Relaxed structures: Ra2CaPtO6

In Ra2CaPtO6, one O atom in 24 was replaced by N or Cl. All runs used one cell of 40 atoms, in which the atoms and the lattice relaxed.

Ra2CaPtO6 (Fm-3m), relaxed in r2SCAN:
{"group": "Fm-3m", "cell": {"a": 8.467}, "sites": [["Ca", "4a", 0, 0, 0], ["O", "24e", 0, 0, 0.269], ["Pt", "4b", 0, 0, 0.5], ["Ra", "8c", 0.25, 0.25, 0.25]]}

Ra2CaPtO6 (Fm-3m), relaxed in PBEsol:
{"group": "Fm-3m", "cell": {"a": 8.402}, "sites": [["Ca", "4a", 0, 0, 0], ["O", "24e", 0, 0, 0.268], ["Pt", "4b", 0, 0, 0.5], ["Ra", "8c", 0.25, 0.25, 0.25]]}

Ra2CaPtO6 (Fm-3m), relaxed in r2SCAN+SOC:
{"group": "Fm-3m", "cell": {"a": 8.472}, "sites": [["Ca", "4a", 0, 0, 0], ["O", "24e", 0, 0, 0.2693], ["Pt", "4b", 0, 0, 0.5], ["Ra", "8c", 0.25, 0.25, 0.25]]}

Ra2CaPtO6 (Fm-3m), relaxed in HSE06:
{"group": "Fm-3m", "cell": {"a": 8.443}, "sites": [["Ca", "4a", 0, 0, 0], ["O", "24e", 0, 0, 0.2702], ["Pt", "4b", 0, 0, 0.5], ["Ra", "8c", 0.25, 0.25, 0.25]]}

N substituting for O in Ra2CaPtO6 (Fm-3m), 1 in 24, relaxed in r2SCAN:
{"group": "P4mm", "cell": {"a": 8.479, "c": 8.46}, "sites": [["Ca", "1a", 0, 0, 0.9981], ["Ca", "1b", 0.5, 0.5, 0.9885], ["Ca", "2c", 0, 0.5, 0.5017], ["N", "1b", 0.5, 0.5, 0.2753], ["O", "1a", 0, 0, 0.2687], ["O", "1a", 0, 0, 0.732], ["O", "1b", 0.5, 0.5, 0.7205], ["O", "2c", 0, 0.5, 0.233], ["O", "2c", 0, 0.5, 0.7707], ["O", "4e", 0, 0.2308, 0.5006], ["O", "4e", 0, 0.2689, 0.0024], ["O", "4f", 0.2319, 0.5, 0.0013], ["O", "4f", 0.267, 0.5, 0.5001], ["Pt", "1a", 0, 0, 0.5012], ["Pt", "1b", 0.5, 0.5, 0.4871], ["Pt", "2c", 0, 0.5, 0.0023], ["Ra", "4d", 0.2455, 0.2455, 0.2505], ["Ra", "4d", 0.2501, 0.2501, 0.7483]]}

N substituting for O in Ra2CaPtO6 (Fm-3m), 1 in 24, relaxed in PBEsol:
{"group": "P4mm", "cell": {"a": 8.408, "c": 8.401}, "sites": [["Ca", "1a", 0, 0, 0.9988], ["Ca", "1b", 0.5, 0.5, 0.9895], ["Ca", "2c", 0, 0.5, 0.5016], ["N", "1b", 0.5, 0.5, 0.2724], ["O", "1a", 0, 0, 0.2685], ["O", "1a", 0, 0, 0.7326], ["O", "1b", 0.5, 0.5, 0.7224], ["O", "2c", 0, 0.5, 0.2337], ["O", "2c", 0, 0.5, 0.7697], ["O", "4e", 0, 0.2316, 0.5006], ["O", "4e", 0, 0.268, 0.0024], ["O", "4f", 0.2326, 0.5, 0.0011], ["O", "4f", 0.2663, 0.5, 0.4999], ["Pt", "1a", 0, 0, 0.5011], ["Pt", "1b", 0.5, 0.5, 0.4877], ["Pt", "2c", 0, 0.5, 0.0021], ["Ra", "4d", 0.2466, 0.2466, 0.2507], ["Ra", "4d", 0.2501, 0.2501, 0.7486]]}

N substituting for O in Ra2CaPtO6 (Fm-3m), 1 in 24, relaxed in r2SCAN+SOC:
{"group": "P4mm", "cell": {"a": 8.48, "c": 8.468}, "sites": [["Ca", "1a", 0, 0, 0.9977], ["Ca", "1b", 0.5, 0.5, 0.9895], ["Ca", "2c", 0, 0.5, 0.5013], ["N", "1b", 0.5, 0.5, 0.2768], ["O", "1a", 0, 0, 0.2686], ["O", "1a", 0, 0, 0.7309], ["O", "1b", 0.5, 0.5, 0.7219], ["O", "2c", 0, 0.5, 0.2322], ["O", "2c", 0, 0.5, 0.7708], ["O", "4e", 0, 0.2304, 0.4998], ["O", "4e", 0, 0.2692, 0.0022], ["O", "4f", 0.2316, 0.5, 0.0015], ["O", "4f", 0.267, 0.5, 0.5013], ["Pt", "1a", 0, 0, 0.5005], ["Pt", "1b", 0.5, 0.5, 0.4889], ["Pt", "2c", 0, 0.5, 0.0018], ["Ra", "4d", 0.2462, 0.2462, 0.2502], ["Ra", "4d", 0.2504, 0.2504, 0.7482]]}

N substituting for O in Ra2CaPtO6 (Fm-3m), 1 in 24, relaxed in HSE06:
{"group": "P4mm", "cell": {"a": 8.506, "c": 8.357}, "sites": [["Ca", "1a", 0, 0, 0.9975], ["Ca", "1b", 0.5, 0.5, 0.9855], ["Ca", "2c", 0, 0.5, 0.5021], ["N", "1b", 0.5, 0.5, 0.2783], ["O", "1a", 0, 0, 0.2677], ["O", "1a", 0, 0, 0.732], ["O", "1b", 0.5, 0.5, 0.7133], ["O", "2c", 0, 0.5, 0.2306], ["O", "2c", 0, 0.5, 0.7746], ["O", "4e", 0, 0.232, 0.5003], ["O", "4e", 0, 0.2731, 0.0025], ["O", "4f", 0.2352, 0.5, 0.0036], ["O", "4f", 0.2694, 0.5, 0.5], ["Pt", "1a", 0, 0, 0.5009], ["Pt", "1b", 0.5, 0.5, 0.4845], ["Pt", "2c", 0, 0.5, 0.0031], ["Ra", "4d", 0.2448, 0.2448, 0.2496], ["Ra", "4d", 0.251, 0.251, 0.749]]}

Cl substituting for O in Ra2CaPtO6 (Fm-3m), 1 in 24, relaxed in r2SCAN:
{"group": "P4mm", "cell": {"a": 8.48, "c": 8.694}, "sites": [["Ca", "1a", 0, 0, 0.9908], ["Ca", "1b", 0.5, 0.5, 0.9746], ["Ca", "2c", 0, 0.5, 0.5002], ["Cl", "1b", 0.5, 0.5, 0.2605], ["O", "1a", 0, 0, 0.2655], ["O", "1a", 0, 0, 0.7266], ["O", "1b", 0.5, 0.5, 0.7385], ["O", "2c", 0, 0.5, 0.228], ["O", "2c", 0, 0.5, 0.7725], ["O", "4e", 0, 0.2311, 0.4965], ["O", "4e", 0, 0.2676, 0], ["O", "4f", 0.2303, 0.5, 0.9995], ["O", "4f", 0.2682, 0.5, 0.5163], ["Pt", "1a", 0, 0, 0.4979], ["Pt", "1b", 0.5, 0.5, 0.521], ["Pt", "2c", 0, 0.5, 0.9993], ["Ra", "4d", 0.2375, 0.2375, 0.245], ["Ra", "4d", 0.247, 0.247, 0.7489]]}

Cl substituting for O in Ra2CaPtO6 (Fm-3m), 1 in 24, relaxed in r2SCAN+SOC:
{"group": "P4mm", "cell": {"a": 8.487, "c": 8.697}, "sites": [["Ca", "1a", 0, 0, 0.9913], ["Ca", "1b", 0.5, 0.5, 0.9745], ["Ca", "2c", 0, 0.5, 0.5003], ["Cl", "1b", 0.5, 0.5, 0.26], ["O", "1a", 0, 0, 0.2663], ["O", "1a", 0, 0, 0.7264], ["O", "1b", 0.5, 0.5, 0.7381], ["O", "2c", 0, 0.5, 0.2277], ["O", "2c", 0, 0.5, 0.7728], ["O", "4e", 0, 0.2308, 0.4968], ["O", "4e", 0, 0.2679, 0.0001], ["O", "4f", 0.23, 0.5, 0.9992], ["O", "4f", 0.2687, 0.5, 0.5158], ["Pt", "1a", 0, 0, 0.4982], ["Pt", "1b", 0.5, 0.5, 0.5212], ["Pt", "2c", 0, 0.5, 0.9993], ["Ra", "4d", 0.2377, 0.2377, 0.2452], ["Ra", "4d", 0.2469, 0.2469, 0.7489]]}
